Relaxed crystal structures

Ba2SiSe4 (P21/m), relaxed in r2SCAN+rVV10:
{"group": "P2_1/m", "cell": {"a": 6.878, "b": 7.03, "c": 9.194, "beta": 109.24}, "sites": [["Ba", "2e", 0.2088, 0.25, 0.0415], ["Ba", "2e", 0.2956, 0.25, 0.5813], ["Si", "2e", 0.8007, 0.25, 0.2148], ["Se", "2e", 0.589, 0.25, 0.3595], ["Se", "2e", 0.6444, 0.25, 0.9534], ["Se", "4f", 0.0112, 0.5052, 0.277]]}

K2SiSe3 (P-1), relaxed in r2SCAN+rVV10:
{"group": "P-1", "cell": {"a": 7.321, "b": 6.827, "c": 8.968, "alpha": 117.1, "beta": 87.18, "gamma": 113.9}, "sites": [["K", "2i", 0.0466, 0.3383, 0.1879], ["K", "2i", 0.2989, 0.2186, 0.6249], ["Si", "2i", 0.4427, 0.049, 0.1835], ["Se", "2i", 0.1239, 0.8822, 0.2177], ["Se", "2i", 0.3199, 0.7113, 0.5864], ["Se", "2i", 0.5398, 0.7564, 0.9776]]}

Sr2SiSe4 (P21/c), relaxed in r2SCAN+rVV10:
{"group": "P2_1/c", "cell": {"a": 8.474, "b": 7.001, "c": 13.73, "beta": 108.02}, "sites": [["Sr", "4e", 0.0523, 0.213, 0.361], ["Sr", "4e", 0.433, 0.7153, 0.1187], ["Si", "4e", 0.2002, 0.2447, 0.1389], ["Se", "4e", 0.0743, 0.7434, 0.9469], ["Se", "4e", 0.2563, 0.5204, 0.7381], ["Se", "4e", 0.2641, 0.0176, 0.7575], ["Se", "4e", 0.3752, 0.2338, 0.5429]]}
